Relaxed structures from a DFT study of C on O's site in Al2O3 (R-3c)

They can include metastable forms, forms that only their symmetry keeps from distorting, and reference structures, such as a clean host or a free molecule. Many lattices were held, and may come from another functional. Learned potentials proposed many of the starting structures, and made any amorphous part.

A supercell with the defect (32 Al, 1 C and 47 O atoms, net moment 2 μB), relaxed in r2SCAN:
80
Lattice="4.7596 8.2438 0 9.5191 0 0 4.7596 -2.7479 -8.6642" pbc="T T T"
Al 9.526 0.009 -8.432
Al 14.279 0.004 -8.418
Al 11.896 4.128 -8.387
Al 16.662 4.124 -8.427
O 5.674 -1.365 -7.565
O 10.446 -1.369 -7.595
O 7.865 -0.101 -7.596
O 12.626 -0.111 -7.575
O 10.244 1.485 -7.577
O 15.006 1.489 -7.581
O 8.061 2.749 -7.587
O 12.824 2.746 -7.572
O 10.241 4.009 -7.566
O 15.007 4.007 -7.59
O 12.626 5.611 -7.58
O 17.39 5.611 -7.585
Al 14.275 5.502 -6.774
Al 7.136 1.377 -6.744
Al 11.896 1.372 -6.735
Al 9.509 5.495 -6.729
Al 7.111 -1.381 -6.271
Al 11.893 -1.382 -6.254
Al 9.511 2.75 -6.261
Al 14.275 2.738 -6.26
O 8.752 -1.501 -5.488
O 15.726 5.468 -5.458
O 4.021 -1.489 -5.404
O 6.408 0.112 -5.418
O 11.155 0.097 -5.409
O 8.586 1.375 -5.426
O 13.35 1.365 -5.412
O 6.408 2.632 -5.419
O 11.157 2.618 -5.413
O 8.78 4.231 -5.413
O 13.521 4.212 -5.432
O 10.96 5.486 -5.417
Al 4.763 -0.001 -4.567
Al 9.462 -0.027 -4.628
Al 7.131 4.126 -4.57
Al 11.865 4.099 -4.573
Al 14.208 5.43 -4.173
Al 7.14 1.38 -4.095
Al 11.891 1.351 -4.082
Al 9.517 5.496 -4.086
O 8.07 -0.005 -3.26
O 5.679 4.104 -3.269
O 10.429 4.11 -3.251
O 12.591 5.36 -3.268
O 3.341 0.02 -3.229
O 5.505 1.266 -3.246
O 10.248 1.252 -3.237
O 7.869 2.858 -3.249
O 12.621 2.85 -3.25
O 7.884 5.378 -3.229
C 15.055 6.897 -3.247
O 10.26 6.983 -3.248
Al 4.761 2.75 -2.411
Al 9.514 2.751 -2.403
Al 11.922 6.865 -2.416
Al 7.232 6.899 -2.323
Al 4.797 0.018 -1.924
Al 9.572 0.036 -1.869
Al 7.141 4.131 -1.927
Al 11.899 4.119 -1.931
O 6.434 -0.109 -1.084
O 4.049 1.496 -1.08
O 8.796 1.497 -1.072
O 6.226 2.756 -1.084
O 10.979 2.751 -1.079
O 4.04 4.017 -1.094
O 8.796 4.011 -1.078
O 11.182 5.609 -1.085
O 8.632 6.885 -1.065
O 13.377 6.876 -1.087
O 1.685 -0.085 -1.008
O 6.44 5.603 -1.039
Al 2.401 1.396 -0.226
Al 7.143 1.383 -0.236
Al 4.769 5.498 -0.243
Al 9.531 5.494 -0.238

A supercell with the defect (32 Al, 1 C and 47 O atoms, net moment 2 μB), relaxed in HSE06:
80
Lattice="4.7596 8.2438 0 9.5191 0 0 4.7596 -2.7479 -8.6642" pbc="T T T"
Al 9.526 0.01 -8.432
Al 14.278 0.004 -8.417
Al 11.895 4.127 -8.385
Al 16.662 4.124 -8.426
O 5.674 -1.365 -7.565
O 10.446 -1.369 -7.595
O 7.865 -0.101 -7.597
O 12.626 -0.111 -7.574
O 10.243 1.486 -7.577
O 15.006 1.489 -7.581
O 8.061 2.75 -7.587
O 12.824 2.746 -7.571
O 10.241 4.009 -7.566
O 15.007 4.006 -7.59
O 12.626 5.61 -7.581
O 17.39 5.612 -7.585
Al 14.276 5.502 -6.776
Al 7.135 1.377 -6.745
Al 11.895 1.372 -6.736
Al 9.508 5.495 -6.729
Al 7.11 -1.381 -6.27
Al 11.893 -1.382 -6.252
Al 14.275 2.738 -6.259
Al 9.51 2.751 -6.261
O 8.751 -1.501 -5.488
O 15.726 5.467 -5.459
O 4.021 -1.489 -5.403
O 6.408 0.112 -5.418
O 11.155 0.097 -5.409
O 8.585 1.376 -5.426
O 13.35 1.365 -5.412
O 6.408 2.632 -5.419
O 11.156 2.617 -5.413
O 8.78 4.232 -5.413
O 13.521 4.212 -5.431
O 10.959 5.485 -5.417
Al 4.763 -0.001 -4.568
Al 9.46 -0.025 -4.632
Al 7.13 4.126 -4.571
Al 11.864 4.098 -4.574
Al 14.206 5.428 -4.174
Al 7.139 1.38 -4.093
Al 11.891 1.351 -4.08
Al 9.516 5.496 -4.084
O 8.073 -0.006 -3.261
O 5.68 4.103 -3.268
O 10.429 4.109 -3.251
O 12.59 5.359 -3.268
O 3.342 0.02 -3.229
O 10.247 1.25 -3.237
O 5.505 1.266 -3.246
O 7.87 2.857 -3.249
O 12.62 2.85 -3.25
O 7.884 5.377 -3.229
C 15.056 6.894 -3.247
O 10.26 6.983 -3.248
Al 4.761 2.75 -2.413
Al 9.514 2.751 -2.404
Al 11.923 6.865 -2.417
Al 7.234 6.899 -2.322
Al 4.798 0.018 -1.924
Al 9.571 0.039 -1.865
Al 7.141 4.132 -1.926
Al 11.899 4.119 -1.929
O 6.435 -0.109 -1.085
O 4.05 1.496 -1.08
O 8.796 1.498 -1.071
O 6.226 2.756 -1.084
O 10.979 2.751 -1.079
O 4.04 4.017 -1.094
O 8.796 4.011 -1.078
O 11.183 5.61 -1.085
O 8.632 6.885 -1.066
O 13.377 6.876 -1.088
O 1.685 -0.085 -1.008
O 6.441 5.604 -1.039
Al 2.401 1.396 -0.228
Al 7.142 1.383 -0.236
Al 4.77 5.498 -0.245
Al 9.531 5.494 -0.239

A supercell with the defect (32 Al, 1 C and 47 O atoms, net moment 2 μB), relaxed in PBEsol:
80
Lattice="4.7596 8.2438 0 9.5191 0 0 4.7596 -2.7479 -8.6642" pbc="T T T"
Al 9.526 0.008 -8.43
Al 14.278 0.004 -8.416
Al 11.897 4.128 -8.386
Al 16.661 4.123 -8.424
O 5.674 -1.365 -7.566
O 10.447 -1.369 -7.594
O 7.864 -0.101 -7.596
O 12.626 -0.112 -7.574
O 10.243 1.486 -7.577
O 15.005 1.489 -7.581
O 8.063 2.749 -7.587
O 12.825 2.746 -7.573
O 10.241 4.007 -7.567
O 15.007 4.005 -7.588
O 12.625 5.613 -7.58
O 17.39 5.613 -7.585
Al 14.275 5.501 -6.775
Al 7.136 1.377 -6.746
Al 11.897 1.372 -6.738
Al 9.509 5.495 -6.732
Al 7.111 -1.38 -6.269
Al 11.893 -1.382 -6.252
Al 9.511 2.749 -6.259
Al 14.276 2.738 -6.257
O 8.753 -1.502 -5.488
O 15.726 5.468 -5.458
O 4.023 -1.49 -5.403
O 6.409 0.114 -5.417
O 11.158 0.098 -5.409
O 8.585 1.375 -5.424
O 13.35 1.365 -5.412
O 6.409 2.632 -5.419
O 11.158 2.615 -5.414
O 8.781 4.233 -5.413
O 13.521 4.213 -5.434
O 10.96 5.486 -5.417
Al 4.763 -0.001 -4.568
Al 9.465 -0.028 -4.626
Al 7.131 4.127 -4.572
Al 11.866 4.099 -4.576
Al 14.209 5.434 -4.168
Al 7.141 1.381 -4.094
Al 11.892 1.351 -4.081
Al 9.517 5.496 -4.084
O 8.071 -0.004 -3.256
O 12.62 2.851 -3.25
O 5.68 4.104 -3.268
O 10.429 4.109 -3.251
O 12.589 5.359 -3.268
O 3.342 0.021 -3.229
O 5.505 1.265 -3.246
O 10.246 1.252 -3.241
O 7.868 2.86 -3.249
O 7.882 5.377 -3.229
C 15.051 6.902 -3.247
O 10.259 6.984 -3.247
Al 4.76 2.749 -2.413
Al 9.513 2.751 -2.404
Al 11.923 6.864 -2.417
Al 7.227 6.901 -2.327
Al 4.797 0.017 -1.921
Al 9.572 0.032 -1.871
Al 7.139 4.131 -1.926
Al 11.898 4.118 -1.929
O 6.436 -0.111 -1.084
O 4.049 1.496 -1.08
O 8.796 1.497 -1.073
O 6.224 2.755 -1.084
O 10.977 2.751 -1.08
O 4.04 4.015 -1.094
O 8.795 4.01 -1.079
O 11.182 5.61 -1.085
O 8.63 6.885 -1.064
O 13.375 6.875 -1.088
O 1.686 -0.087 -1.008
O 6.44 5.604 -1.04
Al 2.4 1.396 -0.228
Al 7.143 1.382 -0.238
Al 4.769 5.497 -0.246
Al 9.53 5.494 -0.24

A supercell with the defect (32 Al, 1 C and 47 O atoms, net moment 2 μB), relaxed in RPBE:
80
Lattice="4.7596 8.2438 0 9.5191 0 0 4.7596 -2.7479 -8.6642" pbc="T T T"
Al 9.526 0.008 -8.43
Al 14.278 0.004 -8.417
Al 11.897 4.128 -8.387
Al 16.662 4.123 -8.424
O 5.671 -1.365 -7.566
O 10.443 -1.369 -7.594
O 7.866 -0.098 -7.596
O 12.628 -0.109 -7.575
O 10.246 1.482 -7.576
O 15.007 1.486 -7.581
O 8.059 2.749 -7.587
O 12.821 2.746 -7.574
O 10.243 4.011 -7.567
O 15.009 4.009 -7.588
O 12.627 5.609 -7.581
O 17.392 5.609 -7.585
Al 14.275 5.501 -6.774
Al 7.136 1.377 -6.745
Al 11.897 1.372 -6.738
Al 9.509 5.495 -6.731
Al 7.111 -1.38 -6.269
Al 11.894 -1.381 -6.251
Al 9.511 2.749 -6.259
Al 14.276 2.738 -6.257
O 8.752 -1.498 -5.486
O 15.73 5.469 -5.456
O 4.021 -1.487 -5.403
O 6.407 0.11 -5.417
O 11.156 0.094 -5.408
O 8.59 1.375 -5.424
O 13.354 1.365 -5.413
O 6.407 2.636 -5.419
O 11.156 2.619 -5.413
O 8.779 4.229 -5.413
O 13.52 4.21 -5.433
O 10.964 5.486 -5.417
Al 4.763 -0.001 -4.569
Al 9.467 -0.029 -4.624
Al 7.131 4.127 -4.571
Al 11.867 4.099 -4.575
Al 14.21 5.436 -4.167
Al 7.141 1.38 -4.094
Al 11.892 1.351 -4.081
Al 9.517 5.496 -4.084
O 8.068 -0.005 -3.256
O 12.622 2.848 -3.25
O 5.676 4.106 -3.267
O 10.425 4.109 -3.251
O 12.592 5.363 -3.267
O 3.337 0.021 -3.23
O 5.507 1.269 -3.246
O 10.248 1.255 -3.241
O 7.87 2.856 -3.249
O 7.883 5.382 -3.23
C 15.052 6.9 -3.247
O 10.261 6.98 -3.247
Al 4.76 2.749 -2.413
Al 9.513 2.75 -2.404
Al 11.922 6.865 -2.416
Al 7.225 6.901 -2.329
Al 4.796 0.016 -1.922
Al 9.572 0.031 -1.873
Al 7.139 4.132 -1.926
Al 11.898 4.118 -1.929
O 6.433 -0.108 -1.084
O 4.047 1.492 -1.08
O 8.794 1.493 -1.074
O 6.228 2.755 -1.084
O 10.981 2.75 -1.08
O 4.037 4.019 -1.094
O 8.793 4.013 -1.079
O 11.18 5.606 -1.085
O 8.633 6.885 -1.065
O 13.379 6.874 -1.089
O 1.683 -0.084 -1.011
O 6.437 5.601 -1.042
Al 2.4 1.396 -0.229
Al 7.143 1.382 -0.238
Al 4.769 5.497 -0.246
Al 9.53 5.493 -0.24
